Relaxed surfaces of GePt4Ag (P-1)

Miller indices refer to the conventional cell with roughly a = 5.5 Å, b = 5.5 Å, c = 27.9 Å, alpha = 90.0°, beta = 90.0°, gamma = 120.0°. A slab's termination, or an adsorbate's site, needn't be the most stable one. Unless it was free, the lattice is the bulk crystal's, which may come from another functional.

A (001) slab (8 Ag, 8 Ge and 32 Pt atoms), relaxed in r2SCAN:
48
Lattice="5.5467 0 0 -2.7181 4.8095 0 0 0 40.1547" pbc="T T F"
Ag -0.015 3.055 7.203
Ag 4.115 0.648 7.268
Ag 1.343 0.66 7.287
Ag 2.757 3.05 7.308
Pt 0.004 4.626 9.624
Pt 4.188 2.239 9.652
Pt 1.375 2.264 9.704
Pt 2.805 4.658 9.656
Ge 2.835 1.467 11.708
Pt 1.307 4.144 11.995
Pt -1.39 3.548 12.094
Pt 0.401 1.35 12.206
Pt 2.411 2.684 14.086
Ge -0.048 2.73 14.265
Pt 4.249 0.559 14.433
Pt 1.514 0.057 14.522
Pt 4.014 2.544 16.446
Ge 2.776 4.651 16.519
Pt 1.253 2.05 16.56
Pt 0.304 4.68 16.904
Pt -0.419 1.093 18.667
Ge 2.653 1.112 19.034
Pt -1.38 3.72 18.993
Pt 1.436 3.226 19.087
Pt 1.096 0.892 21.068
Ge -0.121 3.006 21.121
Pt 3.912 0.399 21.162
Pt 2.951 3.025 21.488
Pt -0.49 4.248 23.251
Pt 1.279 2.068 23.594
Ge 2.585 4.277 23.635
Pt 4.064 1.575 23.708
Pt 1.018 4.061 25.633
Pt -1.717 3.559 25.721
Ge 2.581 1.388 25.89
Pt 0.121 1.434 26.068
Pt 2.131 2.769 27.949
Pt 3.922 0.571 28.061
Pt -1.493 4.783 28.16
Ge -0.303 2.651 28.447
Pt 1.157 1.854 30.451
Pt 3.891 1.879 30.503
Pt -0.19 4.302 30.531
Pt 2.556 4.27 30.499
Ag -0.225 1.068 32.846
Ag -1.583 3.47 32.886
Ag 1.189 3.458 32.868
Ag 2.547 1.063 32.951

A (001) slab with O added as an adsorbate (8 Ag, 8 Ge, 1 O and 32 Pt atoms), relaxed in r2SCAN with the first 40 atoms held:
49
Lattice="-2.7181 4.8095 0 -5.5467 0 0 0 0 40.1547" pbc="T T F"
Ag -1.432 0.648 6.018
Ag -4.204 0.66 6.037
Ag -5.561 3.055 5.953
Ag -2.79 3.05 6.058
Pt -1.359 2.239 8.402
Pt -5.542 4.626 8.374
Pt -2.742 4.658 8.406
Pt -4.172 2.264 8.454
Ge -2.712 1.467 10.458
Pt -4.24 4.144 10.745
Pt -6.937 3.548 10.844
Pt -5.146 1.35 10.956
Pt -3.136 2.684 12.836
Ge -5.595 2.73 13.015
Pt -1.298 0.559 13.183
Pt -4.032 0.057 13.272
Pt -1.532 2.544 15.196
Pt -4.294 2.05 15.31
Ge -2.771 4.651 15.269
Pt -5.243 4.68 15.654
Pt -5.966 1.093 17.417
Pt -6.926 3.72 17.743
Ge -2.894 1.112 17.784
Pt -4.111 3.226 17.837
Pt -4.451 0.892 19.818
Pt -1.635 0.399 19.912
Ge -5.668 3.006 19.871
Pt -2.596 3.025 20.238
Pt -6.037 4.248 22.001
Pt -4.268 2.068 22.344
Ge -2.962 4.277 22.385
Pt -1.482 1.575 22.458
Pt -4.529 4.061 24.383
Pt -7.263 3.559 24.471
Ge -2.966 1.388 24.64
Pt -5.425 1.434 24.818
Pt -3.415 2.769 26.699
Pt -1.624 0.571 26.811
Pt -7.04 4.783 26.91
Ge -5.85 2.651 27.197
Pt -4.514 1.821 29.162
Pt -1.79 1.856 29.23
Pt -3.139 4.22 29.193
Pt -5.893 4.256 29.396
Ag -5.866 0.957 31.497
Ag -7.198 3.371 31.719
Ag -4.478 3.363 31.651
Ag -3.092 0.903 31.768
O -3.089 2.556 33.03

A (001) slab with O added as an adsorbate (8 Ag, 8 Ge, 1 O and 32 Pt atoms), relaxed in r2SCAN with the first 40 atoms held:
49
Lattice="-2.7181 4.8095 0 -5.5467 0 0 0 0 40.1547" pbc="T T F"
Ag -1.432 0.648 6.018
Ag -4.204 0.66 6.037
Ag -5.561 3.055 5.953
Ag -2.79 3.05 6.058
Pt -1.359 2.239 8.402
Pt -5.542 4.626 8.374
Pt -2.742 4.658 8.406
Pt -4.172 2.264 8.454
Ge -2.712 1.467 10.458
Pt -4.24 4.144 10.745
Pt -6.937 3.548 10.844
Pt -5.146 1.35 10.956
Pt -3.136 2.684 12.836
Ge -5.595 2.73 13.015
Pt -1.298 0.559 13.183
Pt -4.032 0.057 13.272
Pt -1.532 2.544 15.196
Pt -4.294 2.05 15.31
Ge -2.771 4.651 15.269
Pt -5.243 4.68 15.654
Pt -5.966 1.093 17.417
Pt -6.926 3.72 17.743
Ge -2.894 1.112 17.784
Pt -4.111 3.226 17.837
Pt -4.451 0.892 19.818
Pt -1.635 0.399 19.912
Ge -5.668 3.006 19.871
Pt -2.596 3.025 20.238
Pt -6.037 4.248 22.001
Pt -4.268 2.068 22.344
Ge -2.962 4.277 22.385
Pt -1.482 1.575 22.458
Pt -4.529 4.061 24.383
Pt -7.263 3.559 24.471
Ge -2.966 1.388 24.64
Pt -5.425 1.434 24.818
Pt -3.415 2.769 26.699
Pt -1.624 0.571 26.811
Pt -7.04 4.783 26.91
Ge -5.85 2.651 27.197
Pt -4.408 1.838 29.148
Pt -3.005 4.254 29.23
Pt -1.669 1.865 29.282
Pt -5.744 4.3 29.319
Ag -5.648 0.892 31.588
Ag -4.214 3.333 31.577
Ag -6.998 3.317 31.669
Ag -2.832 0.888 31.882
O -4.373 1.793 33.035

A (001) slab with O2H added as an adsorbate (8 Ag, 8 Ge, 1 H, 2 O and 32 Pt atoms), relaxed in r2SCAN with the first 40 atoms held:
51
Lattice="-2.7181 4.8095 0 -5.5467 0 0 0 0 40.1547" pbc="T T F"
Ag -1.432 0.648 6.018
Ag -4.204 0.66 6.037
Ag -5.561 3.055 5.953
Ag -2.79 3.05 6.058
Pt -1.359 2.239 8.402
Pt -5.542 4.626 8.374
Pt -2.742 4.658 8.406
Pt -4.172 2.264 8.454
Ge -2.712 1.467 10.458
Pt -4.24 4.144 10.745
Pt -6.937 3.548 10.844
Pt -5.146 1.35 10.956
Pt -3.136 2.684 12.836
Ge -5.595 2.73 13.015
Pt -1.298 0.559 13.183
Pt -4.032 0.057 13.272
Pt -1.532 2.544 15.196
Pt -4.294 2.05 15.31
Ge -2.771 4.651 15.269
Pt -5.243 4.68 15.654
Pt -5.966 1.093 17.417
Pt -6.926 3.72 17.743
Ge -2.894 1.112 17.784
Pt -4.111 3.226 17.837
Pt -4.451 0.892 19.818
Pt -1.635 0.399 19.912
Ge -5.668 3.006 19.871
Pt -2.596 3.025 20.238
Pt -6.037 4.248 22.001
Pt -4.268 2.068 22.344
Ge -2.962 4.277 22.385
Pt -1.482 1.575 22.458
Pt -4.529 4.061 24.383
Pt -7.263 3.559 24.471
Ge -2.966 1.388 24.64
Pt -5.425 1.434 24.818
Pt -3.415 2.769 26.699
Pt -1.624 0.571 26.811
Pt -7.04 4.783 26.91
Ge -5.85 2.651 27.197
Pt -4.425 1.87 29.181
Pt -1.707 1.898 29.246
Pt -3.033 4.273 29.227
Pt -5.768 4.325 29.342
Ag -5.836 1.073 31.506
Ag -7.168 3.49 31.639
Ag -4.429 3.483 31.643
Ag -3.059 1.061 31.763
O -3.636 2.463 33.503
O -2.359 3.102 33.885
H -2.675 3.862 34.395
